Relaxed surfaces of Hf3Ni3Sb4 (I-43d)

Miller indices refer to the conventional cell with roughly a = 9.0 Å. A slab's termination, or an adsorbate's site, needn't be the most stable one. Unless it was free, the lattice is the bulk crystal's, which may come from another functional.

A (110) slab (12 Hf, 12 Ni and 16 Sb atoms), relaxed in r2SCAN with the first 15 atoms held:
40
Lattice="7.8336 0 0 -2.6112 7.3856 0 0 0 26.9927" pbc="T T F"
Ni 3.264 1.846 11.498
Hf -1.958 5.539 11.498
Sb 0.879 6.782 12.051
Hf 5.875 1.385 12.297
Ni 3.264 6.001 12.297
Sb -0.024 3.693 13.097
Sb 3.892 3.693 13.097
Hf 1.958 1.385 13.896
Ni -0.653 6.001 13.896
Sb 4.795 6.782 14.143
Ni -0.653 1.846 14.696
Hf 1.958 5.539 14.696
Sb 4.795 1.242 15.249
Ni 3.264 3.231 15.495
Hf 5.875 4.154 15.495
Sb 2.239 2.925 7.383
Ni 4.753 2.11 7.72
Hf 4.519 4.775 8.025
Hf -0.437 1.952 8.423
Ni 2.023 5.339 8.419
Sb -0.434 5.013 8.593
Hf 3.15 0.451 9.135
Ni -1.964 6.941 9.089
Sb 3.455 6.853 9.767
Sb 4.867 2.919 10.019
Ni -0.586 3.299 10.658
Hf 1.978 4.173 10.65
Sb 0.889 1.254 10.97
Sb 0.88 3.019 16.243
Sb -0.426 6.806 16.256
Hf 7.176 0.42 17.071
Ni 1.98 6.932 17.127
Sb 3.486 4.926 17.453
Hf 3.298 1.903 17.831
Ni -1.928 5.508 17.788
Hf 0.511 4.96 18.329
Ni 0.672 2.109 18.532
Sb 6.09 3.031 18.634
Sb -1.404 7.325 19.648
Sb 1.558 7.265 19.727
